Relaxed structures from a DFT study of a Si dangling bond (backed by two N and one O) near the interface of Si2N2O on Si(001)

They can include metastable forms and reference structures, such as a clean host or a free molecule. Learned potentials proposed many of the starting structures, and made any amorphous part.

A reaction's end (H9N50O26Si161, net moment 1 μB), relaxed in r2SCAN:
246
Lattice="11.5491 0 0 0 11.5491 0 -0.0578 0.2343 28.0609" pbc="T T T"
N 11.33 0.252 0.168
O 7.373 7.526 0.153
N 3.501 3.347 0.369
Si 9.508 3.92 0.729
Si 6.551 11.5 0.687
Si 1.384 0.347 0.896
Si 5.097 3.71 0.944
Si 5.888 7.648 0.887
Si 1.363 7.779 0.915
Si 9.705 0.116 0.981
Si 10.481 7.822 1.005
Si 2.07 4.037 1.141
Si 1.898 9.821 2.04
Si 5.817 1.82 2.117
Si 9.627 5.88 2.085
Si 5.96 9.662 2.112
Si 5.59 5.721 2.199
Si 9.532 2.072 2.257
Si 9.756 9.692 2.253
Si 1.671 2.099 2.414
Si 1.923 5.992 2.37
Si 3.894 9.771 3.384
Si 3.805 1.925 3.49
Si 7.649 5.82 3.453
Si 7.63 1.998 3.597
Si 11.476 5.784 3.604
Si 7.788 9.627 3.575
Si 0.093 9.76 3.618
Si 11.363 2.049 3.748
Si 3.826 5.937 3.696
Si 3.826 0.055 4.89
Si 3.833 3.889 4.872
Si 7.674 3.944 4.902
Si 7.685 7.711 4.916
Si 11.533 7.775 4.919
Si 3.866 7.906 4.917
Si 7.7 11.589 4.915
Si 11.513 0.083 5.017
Si 11.477 3.955 5.053
Si 1.925 0.078 6.3
Si 5.757 0.067 6.257
Si 1.929 3.899 6.273
Si 5.743 3.942 6.251
Si 9.543 3.94 6.341
Si 1.924 7.792 6.274
Si 5.769 7.808 6.3
Si 9.605 7.754 6.3
Si 9.579 11.6 6.338
Si 5.761 2.014 7.61
Si 1.94 5.832 7.612
Si 5.734 5.846 7.637
Si 1.922 2.002 7.655
Si 9.581 1.999 7.669
Si 9.587 5.844 7.692
Si 1.899 9.704 7.658
Si 5.762 9.729 7.663
Si 9.576 9.68 7.687
Si -0.019 2.002 8.998
Si 3.848 2.025 8.995
Si 7.655 2.007 9.015
Si 0.012 5.802 8.982
Si 3.823 5.82 9.014
Si 7.648 5.834 9.026
Si -0.019 9.694 9.02
Si 3.83 9.717 9.02
Si 7.656 9.723 9.054
Si 0.006 7.724 10.319
Si 3.825 7.756 10.331
Si -0.018 0.095 10.364
Si 3.837 0.127 10.367
Si 7.658 0.119 10.408
Si -0.005 3.9 10.398
Si 3.818 3.906 10.417
Si 7.66 3.902 10.412
Si 7.641 7.765 10.355
Si 9.612 7.729 11.626
Si 9.613 0.105 11.726
Si 1.913 0.161 11.723
Si 5.72 7.722 11.708
Si 1.918 7.757 11.691
Si 5.727 0.125 11.775
Si 1.894 3.896 11.814
Si 5.734 3.879 11.792
Si 9.611 3.891 11.76
Si 9.621 9.651 12.94
Si 9.573 5.862 13.046
Si 1.905 9.738 12.953
Si 5.696 9.671 12.986
Si 5.746 5.812 13.115
Si 1.923 5.87 13.111
Si 9.653 1.979 13.176
Si 1.889 1.994 13.261
Si 5.72 2.008 13.257
Si 7.669 9.541 14.206
Si 3.773 9.687 14.336
Si -0.006 9.814 14.272
Si 11.489 5.989 14.376
Si 7.733 1.938 14.529
Si 3.85 5.79 14.509
Si 7.682 5.781 14.46
Si 3.788 1.978 14.709
Si 11.513 2.033 14.686
Si 7.657 11.365 15.594
Si 7.602 7.747 15.733
Si 3.778 7.792 15.717
Si -0.025 7.986 15.662
Si -0.009 4.188 15.833
Si 7.827 3.899 15.892
Si 3.795 11.43 15.906
Si 11.427 11.481 15.928
Si 3.804 3.993 16.088
Si 9.559 8.212 16.914
Si 5.845 10.684 16.895
Si 1.852 7.845 17.073
Si 5.651 8.17 17.06
Si 5.907 3.677 17.212
Si 1.813 11.074 17.232
Si 9.361 11.12 17.17
Si 9.737 4.416 17.319
Si 1.782 4.63 17.314
O 9.283 1.012 17.994
N 1.68 6.287 18.025
N 1.902 9.422 17.967
N 9.104 9.585 18.053
N 6.139 2.188 18.207
H 10.079 3.335 18.265
O 5.323 7.263 18.43
O 1.44 3.483 18.461
Si 9.767 6.572 18.474
N 1.897 0.619 18.578
N 6.309 4.689 18.625
Si 6.17 0.502 18.713
N 8.26 7.147 19.109
Si 1.699 2.171 19.37
Si 5.506 5.976 19.426
Si 8.859 1.474 19.485
Si 6.666 3.245 19.478
Si 8.305 8.847 19.482
N 4.865 11.226 19.6
Si 3.309 0.332 19.67
Si 1.117 6.54 19.682
N 11.023 7.034 19.651
Si 1.657 9.442 19.672
N 7.503 0.495 19.872
N 3.352 2.046 19.859
H 7.934 6.669 19.945
O 6.824 9.397 19.924
N 8.256 3.037 19.978
N 4.102 5.129 19.978
O 0.081 9.646 20.019
N 2.11 7.899 20.336
O 10.147 1.126 20.409
Si 4.079 3.397 20.568
N 2.522 10.622 20.587
O 5.641 2.994 20.729
Si 10.851 8.396 20.721
Si 5.526 10.028 20.743
N 1.344 5.289 20.777
O 6.24 6.485 20.845
N 0.854 2.419 20.92
N 9.235 8.791 20.946
Si 3.003 5.445 21.245
N 4.732 8.613 21.427
Si 7.515 0.377 21.592
Si 10.881 2.008 21.556
Si 8.518 3.406 21.702
O 10.178 3.472 21.699
N 3.065 3.835 21.843
Si 1.334 3.862 21.76
Si 3.088 8.125 21.797
N 6.047 11.153 21.988
Si 5.906 7.478 22.117
O -0.011 8.201 22.186
Si 2.437 10.776 22.26
N 8.721 10.991 22.337
N 8.121 1.807 22.458
H 6.049 3.409 22.509
N 3.072 6.568 22.506
Si 8.69 9.311 22.48
O 6.702 4.131 22.61
O 3.623 0.21 22.669
N 7.168 8.509 22.74
O 1.098 11.409 22.853
N 2.617 9.262 22.985
Si 5.129 0.299 23.219
N 10.784 1.408 23.203
Si 9.161 0.735 23.393
N 5.222 2.017 23.446
N 0.811 4.254 23.426
H 6.996 4.066 23.531
N 5.367 6.512 23.539
H 6.769 8.88 23.604
Si 11.105 8.088 23.745
Si 0.829 1.079 23.889
H 6.088 2.244 23.933
O 7.937 6.146 23.924
N 10.533 6.513 23.942
N 9.74 9.139 23.917
N 2.216 2.124 23.961
Si 3.778 5.993 24.001
Si 3.871 2.599 24.313
N 3.511 4.316 24.422
Si 11.309 5.1 24.404
Si 2.212 9.366 24.641
Si 1.897 3.688 24.659
Si 6.516 6.081 24.673
N 0.888 8.23 24.843
N 5.39 11.349 24.827
Si 9.217 5.982 24.852
N 8.526 11.585 24.898
N 9.853 4.373 25.016
H 1.816 10.706 24.955
H 5.262 10.395 25.14
O 6.561 4.551 25.274
Si 9.222 10.059 25.278
N 3.197 6.774 25.429
O 0.585 0.735 25.459
O 3.468 9.287 25.741
N 0.658 5.54 25.863
Si 1.501 6.991 25.878
O 6.44 7.183 25.86
N 4.135 2.086 25.984
Si 5.409 0.969 26.088
N 6.857 1.978 26.119
O 8.11 9.226 26.141
N 9.798 1.758 26.314
N 1.645 3.259 26.331
O 8.933 6.709 26.283
O 10.433 10.514 26.274
Si 8.261 0.999 26.357
Si 9.76 3.451 26.447
Si 10.987 0.501 26.541
Si 6.877 3.645 26.623
Si 7.735 7.751 26.66
Si 3.545 7.941 26.665
Si 2.943 2.45 27.154
Si 0.799 4.436 27.25
N 8.372 3.888 27.381
N 1.976 7.68 27.397
O 5.455 11.661 27.472
O 5.777 4.242 27.599
N 10.791 3.996 27.694
H 10.029 8.212 27.653
O 2.41 1.028 27.793
O 4.7 8.023 27.761
N 8.142 0.316 28

A reaction's end (H9N50O26Si161, net moment 1 μB), relaxed in r2SCAN:
246
Lattice="11.5491 0 0 0 11.5491 0 -0.0578 0.2343 28.0609" pbc="T T T"
N 11.335 0.222 0.164
O 7.371 7.549 0.184
N 3.514 3.343 0.322
Si 6.546 11.493 0.688
Si 9.536 3.911 0.766
Si 1.393 0.33 0.895
Si 5.106 3.732 0.886
Si 5.875 7.673 0.91
Si 1.367 7.776 0.921
Si 9.711 0.091 0.996
Si 10.491 7.823 1.01
Si 2.096 4.026 1.14
Si 1.903 9.815 2.046
Si 5.834 1.842 2.074
Si 9.64 5.882 2.086
Si 5.947 9.679 2.126
Si 5.596 5.721 2.176
Si 9.547 2.056 2.26
Si 9.758 9.679 2.272
Si 1.687 2.089 2.403
Si 1.929 5.985 2.363
Si 7.652 5.822 3.435
Si 3.893 9.772 3.39
Si 3.826 1.939 3.466
Si 7.632 2 3.581
Si 11.486 5.787 3.603
Si 7.785 9.63 3.579
Si 0.1 9.755 3.627
Si 11.382 2.043 3.742
Si 3.835 5.931 3.686
Si 7.699 0.046 4.912
Si 3.837 0.067 4.881
Si 3.837 3.887 4.87
Si 7.675 3.947 4.891
Si 7.683 7.708 4.915
Si -0.008 7.772 4.928
Si 3.874 7.901 4.916
Si 11.522 0.083 5.02
Si 11.483 3.952 5.047
Si 5.748 3.942 6.247
Si 1.937 0.085 6.298
Si 5.76 0.07 6.257
Si 9.581 0.057 6.333
Si 1.932 3.902 6.272
Si 9.545 3.94 6.332
Si 1.934 7.789 6.275
Si 5.772 7.806 6.302
Si 9.606 7.756 6.297
Si 5.762 2.015 7.607
Si 1.94 5.833 7.612
Si 5.737 5.845 7.633
Si 1.909 9.707 7.649
Si 1.924 2.006 7.654
Si 9.583 2.002 7.665
Si 9.588 5.845 7.684
Si 5.762 9.729 7.658
Si 9.576 9.682 7.676
Si -0.018 2.005 8.997
Si 3.85 2.028 8.994
Si 7.657 2.009 9.011
Si 0.009 5.806 8.98
Si 3.824 5.819 9.012
Si 7.649 5.833 9.022
Si -0.016 9.696 9.01
Si 3.833 9.718 9.019
Si 7.659 9.723 9.047
Si 0.004 7.729 10.317
Si 3.825 7.756 10.329
Si -0.016 0.095 10.361
Si 3.837 0.128 10.364
Si 7.658 0.118 10.402
Si -0.006 3.904 10.397
Si 3.817 3.907 10.417
Si 7.66 3.904 10.41
Si 7.641 7.764 10.352
Si 9.609 7.729 11.626
Si 9.611 0.105 11.719
Si 1.914 0.164 11.718
Si 5.719 7.722 11.705
Si 1.916 7.758 11.689
Si 5.727 0.127 11.767
Si 1.893 3.898 11.81
Si 5.733 3.88 11.788
Si 9.609 3.891 11.756
Si 1.905 9.74 12.948
Si 9.617 9.653 12.937
Si 9.57 5.859 13.047
Si 5.692 9.674 12.982
Si 5.743 5.812 13.112
Si 1.919 5.869 13.11
Si 5.716 2.007 13.25
Si 9.651 1.98 13.169
Si 1.886 1.996 13.256
Si 7.664 9.542 14.202
Si 3.771 9.689 14.339
Si -0.007 9.816 14.265
Si 11.486 5.983 14.378
Si 7.728 1.937 14.524
Si 3.847 5.794 14.51
Si 7.675 5.778 14.464
Si 3.785 1.98 14.706
Si 11.509 2.032 14.682
Si 7.651 11.368 15.591
Si 7.597 7.747 15.729
Si 3.777 7.794 15.722
Si -0.027 7.987 15.653
Si -0.011 4.177 15.834
Si 7.819 3.89 15.895
Si 3.784 11.438 15.907
Si 11.422 11.483 15.922
Si 3.797 3.994 16.085
Si 9.557 8.221 16.9
Si 5.835 10.68 16.882
Si 1.845 7.854 17.066
Si 5.65 8.175 17.06
Si 5.894 3.666 17.209
Si 1.801 11.088 17.233
Si 9.359 11.116 17.158
Si 9.731 4.414 17.311
Si 1.78 4.633 17.307
O 9.289 1.011 17.996
N 1.678 6.291 18.023
N 1.885 9.432 17.972
N 9.099 9.588 18.059
N 6.089 2.18 18.244
H 10.053 3.358 18.298
Si 9.762 6.574 18.445
O 1.448 3.506 18.485
O 5.332 7.274 18.456
N 1.883 0.639 18.59
N 6.297 4.676 18.642
Si 6.152 0.482 18.704
N 8.25 7.143 19.086
Si 1.677 2.19 19.387
Si 5.498 5.971 19.415
Si 8.844 1.455 19.474
Si 6.619 3.233 19.497
Si 8.296 8.841 19.471
N 11.012 7.024 19.643
N 4.844 11.226 19.602
Si 3.287 0.336 19.677
Si 1.108 6.541 19.668
Si 1.638 9.443 19.67
N 7.498 0.465 19.865
N 3.326 2.049 19.912
H 7.936 6.668 19.925
O 6.812 9.384 19.935
N 8.212 3.004 19.991
N 4.093 5.145 19.986
O 0.063 9.638 20.038
N 2.099 7.9 20.334
O 10.112 1.169 20.443
Si 4.06 3.414 20.585
N 2.506 10.62 20.587
Si 10.841 8.373 20.72
Si 5.504 10.026 20.731
O 5.636 3.058 20.807
N 1.333 5.311 20.791
N 0.787 2.484 20.931
O 6.265 6.441 20.88
N 9.218 8.744 20.949
Si 2.99 5.467 21.246
N 4.717 8.598 21.417
Si 7.512 0.306 21.579
Si 10.833 2.06 21.595
Si 8.418 3.202 21.697
O 10.014 3.484 21.804
Si 1.331 3.89 21.776
H 7.184 5.11 21.816
Si 3.063 8.127 21.793
N 3.055 3.859 21.857
N 6.03 11.14 21.983
Si 5.889 7.497 22.108
O -0.022 8.166 22.186
O 7.473 4.342 22.334
Si 2.419 10.775 22.258
N 8.73 10.948 22.329
N 8.05 1.724 22.491
N 3.079 6.578 22.516
Si 8.695 9.272 22.483
H 5.572 2.607 22.668
N 7.144 8.514 22.745
O 3.621 11.724 22.678
O 1.077 11.417 22.836
N 2.593 9.257 22.976
Si 5.133 0.337 23.208
N 10.748 1.408 23.216
Si 9.143 0.682 23.409
N 5.225 2.054 23.442
N 0.797 4.252 23.431
N 5.385 6.446 23.51
H 6.708 8.984 23.542
Si 11.115 8.074 23.751
Si 0.809 1.073 23.89
N 9.74 9.11 23.918
N 2.191 2.119 23.956
Si 3.765 5.981 24.008
O 7.979 6.231 23.998
N 10.546 6.505 23.978
Si 3.865 2.596 24.295
H 6.737 3.838 24.356
N 3.499 4.312 24.426
Si 11.316 5.09 24.429
Si 6.538 6.095 24.641
Si 2.209 9.361 24.635
Si 1.883 3.673 24.668
N 0.896 8.22 24.847
N 5.374 11.361 24.805
Si 9.254 5.988 24.923
H 1.817 10.704 24.941
N 8.51 11.538 24.903
N 9.857 4.367 25.044
O 6.596 4.415 25.14
H 5.038 10.454 25.112
Si 9.197 10.008 25.285
O 0.564 0.686 25.447
N 3.218 6.783 25.427
O 3.48 9.291 25.719
N 0.684 5.526 25.872
Si 1.518 6.986 25.889
N 4.131 2.069 25.955
O 6.438 6.983 25.967
Si 5.413 0.962 26.072
N 6.875 1.938 26.135
O 8.055 9.142 26.081
N 9.796 1.726 26.306
N 1.628 3.23 26.327
O 10.399 10.474 26.286
Si 8.272 0.948 26.371
O 8.959 6.678 26.363
Si 10.982 0.459 26.548
Si 9.774 3.417 26.465
Si 6.907 3.543 26.695
Si 7.729 7.694 26.706
Si 3.556 7.957 26.669
Si 2.941 2.427 27.138
Si 0.811 4.416 27.266
N 8.382 3.868 27.395
N 1.994 7.687 27.395
O 5.753 4.273 27.486
O 5.461 11.654 27.455
N 10.799 3.975 27.7
O 4.727 8.063 27.739
H 10.021 8.248 27.666
O 2.412 1.007 27.776
N 8.149 0.277 28

A reaction's end (H9N50O26Si161, net moment 1 μB), relaxed in HSE06:
246
Lattice="11.5491 0 0 0 11.5491 0 -0.0578 0.2343 28.0609" pbc="T T T"
O 7.338 7.48 0.101
N 11.33 0.214 0.167
N 3.511 3.325 0.37
Si 9.511 3.901 0.735
Si 6.547 11.493 0.678
Si 1.383 0.329 0.893
Si 5.104 3.689 0.947
Si 5.874 7.632 0.86
Si 1.363 7.761 0.909
Si 9.707 0.095 0.981
Si 10.478 7.803 1.013
Si 2.085 4.014 1.145
Si 1.895 9.804 2.041
Si 5.821 1.804 2.128
Si 9.626 5.863 2.093
Si 5.959 9.647 2.095
Si 5.581 5.713 2.193
Si 9.534 2.053 2.259
Si 9.758 9.677 2.26
Si 1.675 2.08 2.414
Si 1.923 5.977 2.367
Si 3.896 9.759 3.379
Si 3.808 1.913 3.491
Si 7.643 5.815 3.45
Si 7.633 1.989 3.603
Si 11.477 5.775 3.604
Si 7.782 9.618 3.57
Si 0.094 9.748 3.621
Si 11.366 2.041 3.749
Si 3.824 5.931 3.697
Si 3.827 0.043 4.89
Si 3.833 3.881 4.87
Si 7.673 3.941 4.902
Si 7.682 7.705 4.915
Si 11.534 7.766 4.92
Si 3.865 7.901 4.918
Si 7.699 11.579 4.915
Si 11.515 0.075 5.018
Si 11.479 3.948 5.054
Si 1.926 0.073 6.301
Si 5.757 0.062 6.258
Si 1.931 3.897 6.274
Si 5.743 3.94 6.25
Si 9.543 3.94 6.341
Si 1.924 7.79 6.275
Si 5.768 7.805 6.301
Si 9.604 7.752 6.299
Si 9.579 11.596 6.337
Si 5.761 2.013 7.609
Si 1.94 5.831 7.613
Si 5.734 5.845 7.638
Si 1.922 2.001 7.654
Si 9.58 1.998 7.667
Si 9.586 5.845 7.693
Si 1.898 9.701 7.659
Si 5.762 9.727 7.666
Si 9.576 9.678 7.687
Si 3.848 2.03 8.994
Si 7.656 2.011 9.014
Si 11.529 2.006 8.996
Si 0.011 5.806 8.983
Si 3.822 5.824 9.015
Si 7.648 5.838 9.029
Si 3.829 9.721 9.021
Si 11.529 9.695 9.023
Si 7.657 9.725 9.056
Si 0.005 7.727 10.323
Si 3.824 7.761 10.332
Si -0.019 0.1 10.363
Si 3.836 0.134 10.364
Si 7.658 0.124 10.408
Si -0.006 3.905 10.398
Si 3.816 3.911 10.416
Si 7.66 3.907 10.414
Si 7.643 7.769 10.36
Si 9.613 7.735 11.636
Si 9.613 0.114 11.726
Si 1.913 0.174 11.719
Si 5.718 7.735 11.709
Si 1.917 7.765 11.694
Si 5.724 0.138 11.772
Si 1.893 3.906 11.815
Si 5.732 3.89 11.792
Si 9.611 3.9 11.763
Si 9.625 9.663 12.945
Si 1.907 9.752 12.948
Si 5.693 9.687 12.986
Si 5.743 5.826 13.114
Si 1.922 5.878 13.116
Si 9.573 5.867 13.058
Si 9.654 1.989 13.177
Si 1.888 2.004 13.26
Si 5.716 2.019 13.254
Si 7.667 9.559 14.201
Si 3.77 9.704 14.337
Si 0.003 9.839 14.273
Si 11.491 6.001 14.388
Si 7.728 1.955 14.523
Si 3.85 5.805 14.511
Si 7.673 5.793 14.466
Si 3.786 1.991 14.709
Si 11.515 2.048 14.688
Si 7.655 11.384 15.59
Si 3.772 7.811 15.717
Si 7.597 7.77 15.726
Si -0.02 8.012 15.659
Si -0.007 4.197 15.846
Si 7.807 3.906 15.897
Si 3.794 11.444 15.909
Si 11.437 11.503 15.938
Si 3.807 4.006 16.089
Si 9.556 8.264 16.892
Si 5.846 10.701 16.898
Si 1.849 7.866 17.081
Si 5.649 8.183 17.054
Si 5.898 3.671 17.242
Si 9.362 11.153 17.163
Si 9.719 4.449 17.301
Si 1.791 4.64 17.326
Si 1.826 11.102 17.258
O 9.286 1.031 18.007
N 1.674 6.302 18.026
N 1.903 9.443 17.979
N 9.104 9.623 18.039
N 6.101 2.205 18.275
H 10.036 3.395 18.284
Si 9.752 6.616 18.43
O 5.306 7.258 18.407
O 1.486 3.494 18.483
N 1.936 0.651 18.606
N 6.307 4.696 18.631
Si 6.165 0.508 18.731
N 8.238 7.198 19.038
Si 1.729 2.199 19.417
Si 5.481 5.977 19.41
Si 8.854 1.472 19.499
Si 6.66 3.275 19.524
Si 8.294 8.876 19.455
N 11.003 7.036 19.641
N 4.865 11.225 19.605
Si 3.32 0.343 19.705
Si 1.103 6.549 19.677
Si 1.663 9.451 19.683
N 7.505 0.482 19.875
H 7.93 6.694 19.864
O 6.813 9.401 19.931
N 3.374 2.05 19.952
N 8.258 3.027 19.986
N 4.082 5.129 19.972
O 0.089 9.651 20.034
N 2.101 7.9 20.334
O 10.135 1.14 20.435
Si 4.113 3.417 20.642
N 2.536 10.62 20.604
Si 10.839 8.405 20.706
O 5.701 3.135 20.845
N 1.319 5.307 20.788
O 6.21 6.491 20.819
Si 5.517 10.032 20.75
N 0.818 2.463 20.937
N 9.224 8.804 20.92
Si 2.985 5.467 21.229
O 8.793 5.551 21.343
H 9.755 5.614 21.342
N 4.72 8.618 21.439
Si 7.512 0.344 21.591
Si 10.856 2.017 21.592
Si 8.447 3.339 21.716
O 10.092 3.446 21.796
Si 1.337 3.881 21.785
Si 3.074 8.13 21.795
N 3.053 3.875 21.863
N 6.044 11.141 21.992
Si 5.882 7.462 22.097
H 8.501 5.927 22.187
O 11.491 8.151 22.176
Si 2.436 10.767 22.279
N 8.717 10.967 22.343
N 8.08 1.758 22.475
N 3.074 6.578 22.498
Si 8.681 9.29 22.467
N 7.181 8.436 22.737
O 3.633 11.694 22.744
O 1.099 11.429 22.838
N 2.564 9.241 22.978
Si 5.152 0.317 23.23
N 10.769 1.386 23.22
H 6.04 2.552 23.333
Si 9.146 0.707 23.408
N 5.181 2.026 23.395
N 0.81 4.255 23.443
N 5.383 6.394 23.472
Si 11.081 8.052 23.742
H 6.85 8.7 23.664
Si 0.827 1.075 23.895
O 7.954 6.029 23.888
N 10.514 6.472 23.949
N 9.723 9.107 23.908
N 2.21 2.122 23.961
Si 3.774 5.971 23.982
Si 3.885 2.603 24.301
N 3.502 4.312 24.431
Si 11.321 5.083 24.439
Si 6.517 5.97 24.625
Si 2.17 9.337 24.632
Si 1.901 3.672 24.668
N 0.862 8.188 24.836
N 5.418 11.354 24.83
Si 9.213 5.915 24.869
H 1.727 10.663 24.942
N 8.53 11.562 24.909
N 9.882 4.336 25.043
H 5.193 10.419 25.139
O 6.55 4.49 25.271
Si 9.215 10.032 25.273
N 3.198 6.784 25.4
O 0.583 0.714 25.461
O 3.433 9.293 25.726
O 6.449 7.139 25.759
N 0.667 5.522 25.884
Si 1.505 6.973 25.873
N 4.135 2.08 25.972
Si 5.428 0.982 26.071
N 6.876 1.956 26.149
O 8.104 9.186 26.119
N 9.802 1.724 26.33
N 1.647 3.244 26.337
O 8.905 6.67 26.267
O 10.431 10.481 26.265
Si 8.264 0.972 26.372
Si 10.986 0.465 26.541
Si 9.773 3.412 26.469
Si 6.889 3.616 26.622
Si 7.703 7.712 26.613
Si 3.536 7.946 26.642
Si 2.95 2.433 27.15
Si 0.805 4.41 27.263
N 8.386 3.869 27.384
N 1.979 7.668 27.387
O 5.454 11.677 27.468
O 5.806 4.214 27.618
N 10.802 3.964 27.713
O 4.702 8.018 27.722
H 10.012 8.176 27.664
O 2.406 1.018 27.795
N 8.146 0.286 28.009

A reaction's end (H9N50O26Si161, net moment 1 μB), relaxed in HSE06:
246
Lattice="11.5491 0 0 0 11.5491 0 -0.0578 0.2343 28.0609" pbc="T T T"
O 7.339 7.522 0.143
N 11.336 0.218 0.174
N 3.511 3.325 0.371
Si 6.539 11.504 0.678
Si 9.512 3.925 0.753
Si 1.389 0.333 0.897
Si 5.102 3.7 0.946
Si 5.863 7.653 0.883
Si 1.364 7.767 0.916
Si 9.708 0.107 0.988
Si 10.48 7.82 1.026
Si 2.089 4.02 1.146
Si 1.895 9.809 2.049
Si 5.819 1.815 2.126
Si 9.624 5.882 2.106
Si 5.948 9.666 2.109
Si 5.576 5.721 2.199
Si 9.538 2.066 2.263
Si 9.757 9.691 2.27
Si 1.677 2.086 2.416
Si 1.923 5.98 2.371
Si 3.891 9.768 3.39
Si 3.809 1.918 3.493
Si 7.637 5.822 3.456
Si 7.632 1.994 3.601
Si 11.477 5.78 3.61
Si 7.778 9.626 3.575
Si 0.094 9.755 3.628
Si 3.821 5.934 3.704
Si 11.368 2.045 3.752
Si 3.823 0.051 4.896
Si 3.831 3.883 4.873
Si 7.67 3.943 4.902
Si 7.677 7.711 4.918
Si 11.533 7.77 4.923
Si 3.861 7.905 4.922
Si 7.696 11.585 4.917
Si 11.514 0.08 5.022
Si 11.477 3.95 5.056
Si 1.924 0.076 6.306
Si 5.754 0.065 6.26
Si 1.928 3.896 6.275
Si 5.74 3.938 6.252
Si 9.539 3.939 6.34
Si 1.921 7.79 6.278
Si 5.764 7.806 6.304
Si 9.6 7.753 6.299
Si 9.576 11.598 6.338
Si 5.757 2.012 7.612
Si 1.936 5.829 7.612
Si 5.731 5.843 7.637
Si 1.919 2 7.657
Si 9.575 1.998 7.667
Si 9.582 5.843 7.69
Si 1.895 9.702 7.66
Si 5.758 9.727 7.666
Si 9.572 9.678 7.686
Si 3.844 2.024 8.996
Si 7.652 2.007 9.015
Si 11.524 2.002 8.995
Si 0.006 5.799 8.978
Si 3.819 5.816 9.012
Si 7.644 5.833 9.026
Si 3.825 9.717 9.021
Si 11.524 9.692 9.02
Si 7.653 9.723 9.054
Si 0 7.72 10.315
Si 3.82 7.753 10.326
Si 3.831 0.127 10.366
Si 7.654 0.119 10.407
Si 11.524 0.094 10.36
Si -0.012 3.899 10.395
Si 3.811 3.904 10.416
Si 7.655 3.902 10.412
Si 7.637 7.764 10.354
Si 9.608 7.725 11.626
Si 9.608 0.105 11.724
Si 1.904 0.163 11.718
Si 5.713 7.723 11.701
Si 1.911 7.754 11.684
Si 5.721 0.128 11.772
Si 1.886 3.895 11.811
Si 5.727 3.88 11.79
Si 9.607 3.891 11.76
Si 9.62 9.65 12.936
Si 1.897 9.736 12.94
Si 9.568 5.859 13.049
Si 5.686 9.672 12.979
Si 5.739 5.816 13.108
Si 1.914 5.87 13.106
Si 9.65 1.979 13.174
Si 1.88 1.994 13.257
Si 5.713 2.009 13.253
Si 7.661 9.534 14.189
Si 3.76 9.693 14.326
Si -0.006 9.815 14.267
Si 11.486 5.992 14.379
Si 7.727 1.937 14.522
Si 3.841 5.799 14.498
Si 7.671 5.775 14.456
Si 3.779 1.982 14.702
Si 11.508 2.035 14.687
Si 7.647 11.357 15.574
Si 7.59 7.747 15.719
Si 3.757 7.801 15.707
Si 11.514 7.993 15.664
Si -0.01 4.192 15.837
Si 7.812 3.892 15.892
Si 3.783 11.432 15.897
Si 11.431 11.478 15.925
Si 3.797 4.003 16.073
Si 9.54 8.213 16.908
Si 5.833 10.676 16.873
Si 5.638 8.165 17.037
Si 1.839 7.86 17.081
Si 9.356 11.098 17.14
Si 5.888 3.666 17.213
Si 1.817 11.09 17.249
Si 9.725 4.427 17.306
Si 1.787 4.645 17.315
O 9.294 0.99 17.961
N 1.675 6.301 18.028
N 1.894 9.437 17.979
N 9.091 9.582 18.041
N 6.085 2.181 18.226
H 10.065 3.346 18.252
O 5.306 7.239 18.388
O 1.484 3.494 18.464
Si 9.76 6.583 18.469
N 1.926 0.646 18.591
N 6.294 4.679 18.617
Si 6.151 0.485 18.695
N 8.258 7.158 19.105
Si 8.849 1.425 19.442
Si 1.727 2.199 19.394
Si 5.487 5.972 19.408
Si 6.636 3.241 19.48
Si 8.29 8.856 19.475
N 11.013 7.044 19.647
N 4.853 11.214 19.581
Si 3.311 0.339 19.691
Si 1.109 6.552 19.684
Si 1.656 9.449 19.685
N 7.505 0.44 19.831
N 3.361 2.046 19.937
N 8.249 2.983 19.896
H 7.9 6.675 19.923
O 6.801 9.383 19.924
N 4.102 5.117 19.986
O 0.084 9.65 20.042
N 2.103 7.904 20.338
O 10.132 1.142 20.395
Si 4.111 3.401 20.636
N 2.528 10.624 20.601
Si 10.835 8.402 20.72
Si 5.505 10.029 20.738
O 5.689 3.057 20.796
N 1.341 5.308 20.785
O 6.202 6.54 20.801
N 0.819 2.478 20.91
N 9.224 8.827 20.938
Si 3.003 5.462 21.238
N 4.711 8.63 21.447
Si 10.859 2.033 21.536
Si 7.501 0.33 21.553
Si 8.463 3.246 21.589
O 10.065 3.458 21.738
Si 1.342 3.887 21.778
Si 3.071 8.134 21.801
N 3.059 3.865 21.866
O 7.651 4.554 21.979
N 6.025 11.156 21.965
Si 5.888 7.485 22.101
O 11.495 8.165 22.189
Si 2.431 10.773 22.276
N 8.016 1.782 22.388
N 8.7 11.011 22.374
N 3.085 6.58 22.502
Si 8.68 9.327 22.483
H 7.965 5.181 22.647
N 7.168 8.488 22.736
O 3.623 11.705 22.744
O 1.094 11.439 22.835
N 2.56 9.249 22.983
Si 5.147 0.335 23.214
N 10.781 1.388 23.156
H 6.007 2.594 23.248
Si 9.085 0.805 23.439
N 5.175 2.043 23.392
N 0.794 4.253 23.435
N 5.394 6.43 23.496
H 6.799 8.801 23.633
Si 11.083 8.079 23.753
Si 0.835 1.095 23.881
N 9.724 9.133 23.918
N 2.208 2.141 23.962
Si 3.783 5.991 23.991
O 7.965 6.133 23.962
N 10.524 6.504 23.987
H 9.308 2.293 24.26
Si 3.881 2.624 24.298
N 3.495 4.332 24.435
Si 11.32 5.101 24.433
Si 2.173 9.358 24.64
Si 1.892 3.693 24.675
Si 6.514 6.02 24.67
N 0.866 8.212 24.849
N 5.42 11.376 24.815
Si 9.232 5.969 24.923
H 1.737 10.69 24.941
N 8.508 11.575 24.932
N 9.88 4.371 25.068
H 5.199 10.441 25.127
O 6.565 4.523 25.28
Si 9.209 10.053 25.281
O 0.547 0.743 25.439
N 3.206 6.807 25.406
O 3.43 9.315 25.74
O 6.438 7.161 25.824
N 0.695 5.52 25.87
Si 1.512 6.987 25.874
N 4.131 2.092 25.967
Si 5.432 1.001 26.062
O 8.107 9.203 26.136
N 6.875 1.98 26.161
N 1.642 3.243 26.341
O 8.914 6.697 26.329
O 10.427 10.499 26.273
Si 8.257 0.988 26.39
N 9.799 1.744 26.382
Si 9.771 3.439 26.495
Si 10.984 0.477 26.55
Si 6.89 3.641 26.629
Si 7.705 7.74 26.657
Si 3.536 7.966 26.654
Si 2.949 2.435 27.149
Si 0.813 4.42 27.266
N 8.383 3.893 27.404
N 1.977 7.675 27.394
O 5.459 11.687 27.456
O 5.799 4.237 27.617
N 10.803 4 27.727
O 4.693 8.041 27.745
H 10.017 8.206 27.679
O 2.408 1.018 27.793
N 8.141 0.297 28.024
